Relaxed surfaces of YIn3 (Pm-3m)

Miller indices refer to the conventional cell with roughly a = 4.6 Å. A slab's termination, or an adsorbate's site, needn't be the most stable one. Unless it was free, the lattice is the bulk crystal's, which may come from another functional.

A (111) slab (18 In and 6 Y atoms), relaxed in PBEsol:
24
Lattice="6.4558 0 0 3.2279 5.5909 0 0 0 28.4778" pbc="T T F"
In 3.228 0.028 7.454
In 1.638 2.781 7.454
In 4.817 2.781 7.454
Y 0 0 7.778
In 1.65 0.953 10.238
In 4.806 0.953 10.238
In 3.228 3.685 10.238
Y 6.456 3.727 10.34
Y 3.228 1.864 12.915
In 6.456 1.857 12.915
In 4.836 4.663 12.915
In 8.076 4.663 12.915
Y 0 0 15.563
In 3.228 0.007 15.563
In 1.62 2.792 15.563
In 4.836 2.792 15.563
Y 6.456 3.727 18.138
In 1.578 0.911 18.24
In 4.878 0.911 18.24
In 3.228 3.769 18.24
Y 3.228 1.864 20.7
In 6.456 1.835 21.024
In 4.817 4.673 21.024
In 8.094 4.673 21.024

A (311) slab (24 In and 8 Y atoms), relaxed in PBEsol:
32
Lattice="6.4558 0 0 3.2279 10.7057 0 0 0 24.9347" pbc="T T F"
In 3.228 0.109 7.714
In 4.967 5.269 7.828
In 7.945 5.269 7.828
Y 3.228 10.607 7.821
In 3.228 7.642 8.606
In 1.577 2.449 8.817
In 4.879 2.449 8.817
Y 6.456 7.835 9.002
In 4.815 10.183 10.434
In 8.097 10.183 10.434
Y 3.228 4.811 10.477
In 6.456 4.885 10.57
In 3.228 1.869 11.588
In 4.787 7.351 11.692
In 8.124 7.351 11.692
Y 6.456 1.937 11.78
In 1.668 4.328 13.243
In 4.787 4.328 13.243
Y 6.456 9.742 13.155
In 3.228 9.81 13.346
In 6.456 6.794 14.365
In 1.641 1.496 14.501
In 4.815 1.496 14.501
Y 3.228 6.867 14.457
Y 6.456 3.844 15.933
In 4.879 9.23 16.117
In 8.032 9.23 16.117
In 3.228 4.037 16.329
Y 3.228 1.072 17.114
In 4.967 6.41 17.106
In 7.945 6.41 17.106
In 6.456 0.865 17.221

A (211) slab (42 In and 14 Y atoms), relaxed in PBEsol:
56
Lattice="6.4558 0 0 0 15.8134 0 0 0 28.3454" pbc="T T F"
In 1.559 0.069 7.822
In 4.897 0.069 7.822
In 3.228 2.733 8.38
In 3.228 10.704 8.577
Y 0 2.652 8.74
Y 0 10.542 8.745
In 1.661 5.318 9.313
In 4.794 5.318 9.313
In 1.596 13.197 9.341
In 4.86 13.197 9.341
In 0 7.812 10.225
Y 3.228 7.95 10.371
In 0 15.8 10.577
Y 3.228 15.781 10.563
In 1.663 2.674 11.358
In 4.793 2.674 11.358
In 1.625 10.546 11.378
In 4.831 10.546 11.378
In 3.228 5.296 12.201
Y 0 5.256 12.306
In 3.228 13.131 12.264
Y 0 13.165 12.368
In 1.604 7.916 13.163
In 4.852 7.916 13.163
In 1.632 15.787 13.312
In 4.824 15.787 13.312
In 0 2.636 14.173
Y 3.228 2.636 14.173
In 0 10.542 14.173
Y 3.228 10.542 14.173
In 1.632 5.298 15.033
In 4.824 5.298 15.033
In 1.604 13.168 15.183
In 4.852 13.168 15.183
Y 0 0.015 16.039
Y 0 7.92 15.977
In 3.228 7.954 16.081
In 3.228 15.788 16.144
In 1.663 2.597 16.987
In 4.793 2.597 16.987
In 1.625 10.539 16.967
In 4.831 10.539 16.967
In 0 5.285 17.768
Y 3.228 5.304 17.783
Y 3.228 13.135 17.974
In 0 13.273 18.12
In 1.596 7.888 19.005
In 4.86 7.888 19.005
In 1.661 15.767 19.032
In 4.794 15.767 19.032
Y 0 2.619 19.606
Y 0 10.543 19.6
In 3.228 10.381 19.768
In 3.228 2.538 19.966
In 1.559 5.202 20.523
In 4.897 5.202 20.523

A (211) slab (21 In and 7 Y atoms), relaxed in PBEsol with the first 12 atoms held:
28
Lattice="6.4558 0 0 0 7.9067 0 0 0 27.4136" pbc="T T F"
In 1.614 2.636 11.377
In 4.842 2.636 11.377
Y 0 5.271 12.309
In 3.228 5.271 12.309
In 1.614 0 13.241
In 4.842 0 13.241
In 0 2.636 14.173
Y 3.228 2.636 14.173
In 1.614 5.271 15.105
In 4.842 5.271 15.105
Y 0 0 16.036
In 3.228 0 16.036
In 1.587 0.072 7.707
In 4.868 0.072 7.707
In 3.228 2.755 8.428
Y 0 2.63 8.709
In 1.611 5.291 9.321
In 4.845 5.291 9.321
In 0 7.877 10.476
Y 3.228 7.879 10.497
In 1.644 2.609 16.962
In 4.812 2.609 16.962
Y 3.228 5.253 17.877
In 0 5.384 18.106
In 1.672 7.893 18.958
In 4.784 7.893 18.958
Y 0 2.631 19.563
In 3.228 2.531 19.769

A (110) slab (30 In and 10 Y atoms), relaxed in PBEsol:
40
Lattice="6.4558 0 0 0 9.1299 0 0 0 31.4395" pbc="T T F"
In 1.646 6.847 7.792
In 4.81 6.847 7.792
In 3.228 0.049 8.995
In 3.228 4.516 8.995
Y 0 4.62 9.404
Y 0 9.075 9.404
In 1.655 2.282 10.696
In 4.801 2.282 10.696
In 1.704 6.847 10.897
In 4.752 6.847 10.897
In 0 0.037 12.497
Y 3.228 0.041 12.499
In 0 4.527 12.497
Y 3.228 4.524 12.499
In 1.621 2.282 14.103
In 4.835 2.282 14.103
In 1.619 6.847 14.112
In 4.837 6.847 14.112
Y 0 0 15.72
In 3.228 0 15.72
Y 0 4.565 15.72
In 3.228 4.565 15.72
In 1.619 2.282 17.327
In 4.837 2.282 17.327
In 1.621 6.847 17.336
In 4.835 6.847 17.336
In 0 4.602 18.943
Y 3.228 4.606 18.941
In 0 9.092 18.943
Y 3.228 9.089 18.941
In 1.704 2.282 20.543
In 4.752 2.282 20.543
In 1.655 6.847 20.743
In 4.801 6.847 20.743
Y 0 0.055 22.036
Y 0 4.51 22.036
In 3.228 4.614 22.445
In 3.228 9.081 22.445
In 1.646 2.282 23.648
In 4.81 2.282 23.648

A (221) slab (42 In and 14 Y atoms), relaxed in PBEsol:
56
Lattice="6.4558 0 0 0 19.3674 0 0 0 25.9515" pbc="T T F"
In 1.576 1.427 7.743
In 4.88 1.427 7.743
In 0 18.185 8.238
In 3.228 8.525 8.299
Y 0 8.572 8.536
Y 3.228 18.243 8.551
In 1.628 15.502 9.005
In 4.828 15.502 9.005
In 1.617 5.905 9.051
In 4.839 5.905 9.051
In 0 3.311 9.548
In 3.228 12.919 9.707
Y 3.228 3.197 9.969
Y 0 12.92 10.009
In 1.663 10.261 10.558
In 4.793 10.261 10.558
In 1.564 0.517 10.715
In 4.891 0.517 10.715
In 0 7.55 11.456
Y 3.228 7.551 11.526
Y 0 17.207 11.513
In 3.228 17.208 11.471
In 1.596 4.855 12.132
In 4.86 4.855 12.132
In 1.637 14.517 12.177
In 4.819 14.517 12.177
Y 0 2.152 12.976
In 3.228 2.152 12.976
In 0 11.836 12.976
Y 3.228 11.836 12.976
In 1.637 9.154 13.775
In 4.819 9.154 13.775
In 1.596 18.816 13.819
In 4.86 18.816 13.819
Y 0 6.464 14.439
Y 3.228 16.121 14.426
In 3.228 6.463 14.481
In 0 16.121 14.496
In 1.564 3.787 15.237
In 4.891 3.787 15.237
In 1.663 13.41 15.393
In 4.793 13.41 15.393
Y 0 10.751 15.943
Y 3.228 1.107 15.982
In 3.228 10.752 16.244
In 0 0.993 16.403
In 1.628 8.169 16.947
In 4.828 8.169 16.947
In 1.617 17.767 16.9
In 4.839 17.767 16.9
Y 3.228 5.428 17.401
Y 0 15.099 17.415
In 0 5.487 17.714
In 3.228 15.146 17.653
In 1.576 2.877 18.208
In 4.88 2.877 18.208
